Relaxed crystal structures

Pd7WSe16 (R-3), relaxed in r2SCAN+rVV10:
{"group": "R-3", "cell": {"a": 8.783, "c": 21.245}, "sites": [["Pd", "3a", 0, 0, 0], ["Pd", "9d", 0.5, 0, 0.5], ["Pd", "9e", 0.5, 0, 0], ["W", "3b", 0, 0, 0.5], ["Se", "6c", 0, 0, 0.1941], ["Se", "6c", 0, 0, 0.3061], ["Se", "18f", 0.005, 0.2535, 0.0631], ["Se", "18f", 0.0212, 0.2507, 0.5628]]}

Pd8RhSe15 (P1), relaxed in r2SCAN+rVV10:
{"group": "P1", "cell": {"a": 8.714, "b": 8.961, "c": 8.584, "alpha": 87.92, "beta": 120.1, "gamma": 60.97}, "sites": [["Pd", "1a", 0, 0, 0], ["Pd", "1a", -0.0294, 0.5453, 0.0027], ["Pd", "1a", 0.4806, 0.5258, 0.5052], ["Pd", "1a", 0.464, 0.5293, -0.004], ["Pd", "1a", -0.0259, 0.5165, 0.5022], ["Pd", "1a", -0.0246, 0.0268, 0.4922], ["Pd", "1a", 0.4865, 0.0182, 0.0099], ["Pd", "1a", 0.4612, 0.0313, 0.4884], ["Rh", "1a", 0.8131, 0.3452, -0.0142], ["Se", "1a", 0.0427, 0.2412, 0.3414], ["Se", "1a", 0.101, 0.0916, 0.804], ["Se", "1a", 0.8714, 0.4257, 0.7306], ["Se", "1a", 0.5846, 0.8406, 0.8013], ["Se", "1a", 0.366, 0.7263, 0.7006], ["Se", "1a", 0.3832, 0.8149, 0.3095], ["Se", "1a", 0.6001, 0.7018, 0.1937], ["Se", "1a", 0.8436, 0.8408, 0.5669], ["Se", "1a", 0.0806, 0.7216, 0.9092], ["Se", "1a", 0.0902, 0.6114, 0.3157], ["Se", "1a", 0.8738, 0.942, 0.1938], ["Se", "1a", 0.5903, 0.3281, 0.3104], ["Se", "1a", 0.349, 0.2331, 0.1942], ["Se", "1a", 0.3479, 0.3374, 0.814], ["Se", "1a", 0.6053, 0.2419, 0.7366]]}

Pd8TcSe15 (P1), relaxed in r2SCAN+rVV10:
{"group": "P1", "cell": {"a": 8.338, "b": 9.493, "c": 9.161, "alpha": 77.14, "beta": 115.85, "gamma": 63.58}, "sites": [["Pd", "1a", 0, 0, 0], ["Pd", "1a", -0.003, 0.5293, 0.0102], ["Pd", "1a", 0.4955, 0.5015, 0.5047], ["Pd", "1a", 0.5061, 0.5115, 0.0028], ["Pd", "1a", 0.0009, 0.5127, 0.5184], ["Pd", "1a", -0.0031, -0.0035, 0.4765], ["Pd", "1a", 0.5015, -0.0023, 0.0019], ["Pd", "1a", 0.4935, 0.011, 0.4889], ["Tc", "1a", 0.8611, 0.3304, 0.0071], ["Se", "1a", 0.0848, 0.1933, 0.3547], ["Se", "1a", 0.1169, 0.0897, 0.8133], ["Se", "1a", 0.8806, 0.4102, 0.7041], ["Se", "1a", 0.6074, 0.8145, 0.7957], ["Se", "1a", 0.3993, 0.7017, 0.7031], ["Se", "1a", 0.3867, 0.7992, 0.3018], ["Se", "1a", 0.6248, 0.695, 0.2105], ["Se", "1a", 0.883, 0.8247, 0.5904], ["Se", "1a", 0.1212, 0.7089, 0.9209], ["Se", "1a", 0.1141, 0.5829, 0.3195], ["Se", "1a", 0.8861, 0.9103, 0.1914], ["Se", "1a", 0.6301, 0.2935, 0.3034], ["Se", "1a", 0.3657, 0.2287, 0.1879], ["Se", "1a", 0.3888, 0.3012, 0.8136], ["Se", "1a", 0.6098, 0.2031, 0.7046]]}

Pd8ReSe15 (P1), relaxed in r2SCAN+rVV10:
{"group": "P1", "cell": {"a": 8.768, "b": 9.097, "c": 8.724, "alpha": 85.45, "beta": 120.74, "gamma": 62.3}, "sites": [["Pd", "1a", 0, 0, 0], ["Pd", "1a", -0.0361, 0.5468, 0.0165], ["Pd", "1a", 0.484, 0.5174, 0.5139], ["Pd", "1a", 0.4747, 0.5071, 0.0214], ["Pd", "1a", -0.0238, 0.5336, 0.5313], ["Pd", "1a", -0.0264, 0.0127, 0.4921], ["Pd", "1a", 0.4922, -0.0028, 0.0162], ["Pd", "1a", 0.4632, 0.0161, 0.4926], ["Re", "1a", 0.795, 0.3476, -0.0252], ["Se", "1a", 0.042, 0.2145, 0.3299], ["Se", "1a", 0.1095, 0.0756, 0.801], ["Se", "1a", 0.8835, 0.4151, 0.7681], ["Se", "1a", 0.5839, 0.8345, 0.8079], ["Se", "1a", 0.421, 0.6673, 0.7414], ["Se", "1a", 0.3894, 0.8051, 0.3171], ["Se", "1a", 0.6097, 0.6895, 0.2145], ["Se", "1a", 0.8511, 0.837, 0.5871], ["Se", "1a", 0.0907, 0.7168, 0.932], ["Se", "1a", 0.093, 0.5977, 0.3371], ["Se", "1a", 0.877, 0.9249, 0.2078], ["Se", "1a", 0.5972, 0.3173, 0.3417], ["Se", "1a", 0.3426, 0.2423, 0.2109], ["Se", "1a", 0.3537, 0.3194, 0.843], ["Se", "1a", 0.6052, 0.2342, 0.7499]]}

Pd8RuSe15 (R3), relaxed in r2SCAN+rVV10:
{"group": "R3", "cell": {"a": 8.925, "c": 20.549}, "sites": [["Pd", "3a", 0, 0, 0], ["Pd", "3a", 0, 0, 0.495], ["Pd", "9b", 0.0037, 0.4973, 0.4927], ["Pd", "9b", 0.0173, 0.521, 0.9949], ["Ru", "3a", 0, 0, 0.6481], ["Se", "3a", 0, 0, 0.1846], ["Se", "3a", 0, 0, 0.2991], ["Se", "3a", 0, 0, 0.7692], ["Se", "9b", 0.0024, 0.7581, 0.9303], ["Se", "9b", 0.0145, 0.2699, 0.0602], ["Se", "9b", 0.0268, 0.2387, 0.5727], ["Se", "9b", 0.0992, 0.6948, 0.0999]]}

Pd8IrSe15 (P1), relaxed in r2SCAN+rVV10:
{"group": "P1", "cell": {"a": 8.555, "b": 8.73, "c": 8.809, "alpha": 87.32, "beta": 120.73, "gamma": 63.59}, "sites": [["Pd", "1a", 0, 0, 0], ["Pd", "1a", -0.0479, 0.5224, -0.0026], ["Pd", "1a", 0.4587, 0.5364, 0.4959], ["Pd", "1a", 0.4456, 0.5489, -0.0088], ["Pd", "1a", -0.0404, 0.534, 0.4923], ["Pd", "1a", -0.0443, 0.0503, 0.4986], ["Pd", "1a", 0.4663, 0.0454, -0.0048], ["Pd", "1a", 0.455, 0.0348, 0.4957], ["Ir", "1a", 0.825, 0.296, 0.0702], ["Se", "1a", 0.07, 0.2374, 0.3991], ["Se", "1a", 0.0778, 0.1185, 0.7995], ["Se", "1a", 0.8507, 0.452, 0.6955], ["Se", "1a", 0.5814, 0.8428, 0.806], ["Se", "1a", 0.3353, 0.7461, 0.6849], ["Se", "1a", 0.3678, 0.8217, 0.3026], ["Se", "1a", 0.5838, 0.7253, 0.1856], ["Se", "1a", 0.8322, 0.8551, 0.5687], ["Se", "1a", 0.0627, 0.7295, 0.9041], ["Se", "1a", 0.0795, 0.5934, 0.3015], ["Se", "1a", 0.837, 1.0208, 0.1779], ["Se", "1a", 0.5605, 0.3463, 0.3001], ["Se", "1a", 0.3305, 0.2295, 0.1902], ["Se", "1a", 0.32, 0.3638, 0.8038], ["Se", "1a", 0.608, 0.2766, 0.7618]]}

Pd8OsSe15 (R3), relaxed in r2SCAN+rVV10:
{"group": "R3", "cell": {"a": 8.954, "c": 20.536}, "sites": [["Pd", "3a", 0, 0, 0], ["Pd", "3a", 0, 0, 0.4947], ["Pd", "9b", 0.0016, 0.4974, 0.4922], ["Pd", "9b", 0.0174, 0.5232, 0.9951], ["Os", "3a", 0, 0, 0.6488], ["Se", "3a", 0, 0, 0.1855], ["Se", "3a", 0, 0, 0.3001], ["Se", "3a", 0, 0, 0.7678], ["Se", "9b", 0.0058, 0.7615, 0.9299], ["Se", "9b", 0.0149, 0.2699, 0.0604], ["Se", "9b", 0.0267, 0.235, 0.5744], ["Se", "9b", 0.1003, 0.6961, 0.1004]]}

AgPd8Se15 (R3), relaxed in r2SCAN+rVV10:
{"group": "R3", "cell": {"a": 8.79, "c": 21.264}, "sites": [["Ag", "3a", 0, 0, 0], ["Pd", "3a", 0, 0, 0.1876], ["Pd", "3a", 0, 0, 0.6863], ["Pd", "9b", 0.1674, 0.3354, 0.5201], ["Pd", "9b", 0.1746, 0.3492, 0.0224], ["Se", "3a", 0, 0, 0.3899], ["Se", "3a", 0, 0, 0.5006], ["Se", "3a", 0, 0, 0.8784], ["Se", "9b", 0.0151, 0.7548, 0.7506], ["Se", "9b", 0.0174, 0.7587, 0.2535], ["Se", "9b", 0.0817, 0.4015, 0.2901], ["Se", "9b", 0.0966, 0.4122, 0.7863]]}

Pd7MoSe16 (R-3), relaxed in r2SCAN+rVV10:
{"group": "R-3", "cell": {"a": 8.779, "c": 21.248}, "sites": [["Pd", "3a", 0, 0, 0], ["Pd", "9d", 0.5, 0, 0.5], ["Pd", "9e", 0.5, 0, 0], ["Mo", "3b", 0, 0, 0.5], ["Se", "6c", 0, 0, 0.1944], ["Se", "6c", 0, 0, 0.3063], ["Se", "18f", 0.0071, 0.2542, 0.0634], ["Se", "18f", 0.0215, 0.252, 0.5631]]}
